Relaxed structures: CdS0.8125Te0.1875/Hg0.4375Zn0.5625Se on Zn0.125Mg0.875Se(001)

Each layer is strained to the substrate's lattice, and an alloy is one quasirandom cell.

Bulk CdS0.8125Te0.1875, strained in its (001) plane (CdS0.8125Te0.1875), relaxed in r2SCAN+rVV10:
{"group": "Pmm2", "cell": {"a": 8.341, "b": 8.341, "c": 12.203}, "sites": [["Cd", "2e", 0.2519, 0, 0.3171], ["Cd", "2e", 0.2693, 0, 0.8044], ["Cd", "2f", 0.267, 0.5, 0.8019], ["Cd", "2f", 0.2692, 0.5, 0.3041], ["Cd", "2g", 0, 0.2333, 0.573], ["Cd", "2g", 0, 0.2499, 0.0869], ["Cd", "2h", 0.5, 0.2486, 0.0579], ["Cd", "2h", 0.5, 0.2497, 0.5554], ["S", "1a", 0, 0, 0.4374], ["S", "1c", 0.5, 0, 0.4375], ["S", "1c", 0.5, 0, 0.9381], ["S", "1d", 0.5, 0.5, 0.438], ["S", "1d", 0.5, 0.5, 0.9374], ["S", "4i", 0.2591, 0.2477, 0.6834], ["S", "4i", 0.2622, 0.245, 0.1912], ["Te", "1a", 0, 0, 0.9373], ["Te", "1b", 0, 0.5, 0.437], ["Te", "1b", 0, 0.5, 0.9376]]}

Bulk Hg0.4375Zn0.5625Se, strained in its (001) plane (7 Hg, 16 Se and 9 Zn atoms), relaxed in r2SCAN+rVV10:
32
Lattice="8.341 0 0 0 8.341 0 0 0 11.6419" pbc="T T T"
Zn 4.203 4.198 0.785
Hg 8.271 4.221 0.822
Zn 4.208 8.3 0.818
Hg 8.275 8.292 0.819
Se 2.205 4.296 2.184
Se 2.195 8.205 2.219
Se 6.103 4.171 2.332
Se 6.127 8.34 2.37
Hg 2.149 2.093 3.678
Zn 6.196 2.107 3.678
Zn 2.153 6.231 3.667
Zn 6.201 6.235 3.677
Se 0.004 6.131 4.913
Se 8.213 2.201 5.06
Se 4.173 6.254 5.087
Se 4.31 2.081 5.23
Zn 4.197 4.21 6.479
Zn 8.303 4.216 6.464
Zn 4.197 8.295 6.478
Hg 8.278 8.284 6.478
Se 2.087 4.183 7.738
Se 2.202 0.002 7.854
Se 6.241 4.32 7.869
Se 6.103 8.214 7.998
Hg 2.201 2.136 9.426
Hg 6.193 2.142 9.383
Zn 6.191 6.23 9.424
Hg 2.199 6.225 9.46
Se 8.226 6.255 10.76
Se 0.013 2.087 10.908
Se 4.328 6.244 11.041
Se 4.197 2.082 11.174

A superlattice of the two layers (24 Cd, 10 Hg, 20 S, 24 Se, 4 Te and 14 Zn atoms), relaxed in r2SCAN:
96
Lattice="8.341 0 0 0 8.341 0 0 0 35.7638" pbc="T T T"
Cd 8.318 4.152 0.75
Cd 8.317 0.015 0.76
Cd 4.178 4.195 0.883
Cd 4.177 8.31 0.891
S 2.038 0.043 2.266
S 6.291 0.025 2.306
S 2.038 4.124 2.259
S 6.292 4.141 2.299
Cd 1.957 6.252 3.647
Cd 6.378 6.251 3.701
Cd 2.104 2.085 3.819
Cd 6.235 2.085 3.828
S 0.002 2.085 5.26
S 4.167 2.086 5.338
S 0.014 6.254 5.273
Te 4.152 6.255 5.337
Cd 0.006 0.004 6.717
Cd 0.005 4.165 6.718
Cd 4.172 0.138 6.996
Cd 4.171 4.033 6.996
S 1.992 0.018 8.317
S 6.355 0.018 8.314
S 1.992 4.153 8.317
S 6.354 4.153 8.313
Cd 1.915 2.086 9.797
Cd 6.436 2.086 9.798
Cd 1.938 6.255 9.775
Cd 6.414 6.255 9.776
Te 4.174 2.088 11.396
Te 4.175 6.255 11.418
S 0.007 2.089 11.453
S 0.007 6.254 11.455
Cd 0.016 0.016 12.927
Cd 0.016 4.155 12.937
Cd 4.17 0.011 13.228
Cd 4.17 4.161 13.234
S 6.342 0.059 14.525
S 6.341 4.112 14.536
S 2.013 0.048 14.55
S 2.015 4.123 14.561
Cd 1.996 6.26 15.943
Cd 6.384 6.26 15.881
Cd 2.102 2.08 16.11
Cd 6.253 2.08 16.096
S 0 2.081 17.522
S 8.335 6.261 17.477
Te 4.215 6.268 17.61
S 4.183 2.069 17.663
Zn 4.197 0.148 19.043
Zn 4.194 4.017 18.984
Hg 8.3 4.191 18.986
Hg 8.299 8.322 18.995
Se 2.207 4.241 20.404
Se 6.122 4.136 20.507
Se 2.19 8.265 20.452
Se 6.147 0.035 20.559
Zn 2.163 6.232 21.827
Zn 6.187 6.234 21.837
Zn 6.222 2.109 21.909
Hg 2.114 2.1 21.982
Se 0 6.134 23.088
Se 8.191 2.2 23.343
Se 4.175 6.256 23.275
Se 4.322 2.085 23.457
Zn 4.198 4.224 24.692
Zn 8.293 4.251 24.682
Hg 8.275 8.246 24.712
Zn 4.2 8.288 24.692
Se 2.085 4.196 25.955
Se 2.207 0 26.08
Se 6.233 4.333 26.095
Se 6.095 8.214 26.232
Hg 2.201 2.144 27.647
Hg 6.195 2.151 27.614
Hg 2.196 6.226 27.694
Zn 6.184 6.231 27.659
Se 8.219 6.244 28.994
Se 0.013 2.09 29.144
Se 4.324 6.228 29.279
Se 4.193 2.098 29.416
Zn 4.203 4.204 30.712
Hg 8.249 4.216 30.71
Zn 4.202 8.295 30.672
Hg 8.249 8.287 30.688
Se 2.183 4.321 32.092
Se 2.187 8.177 32.068
Se 6.106 8.321 32.242
Se 6.11 4.175 32.266
Hg 2.159 2.07 33.494
Zn 6.187 2.07 33.573
Zn 2.12 6.255 33.59
Zn 6.205 6.253 33.614
Se 8.231 2.081 34.905
Se 8.34 6.255 34.89
Se 4.153 6.256 34.996
Se 4.28 2.078 35.086
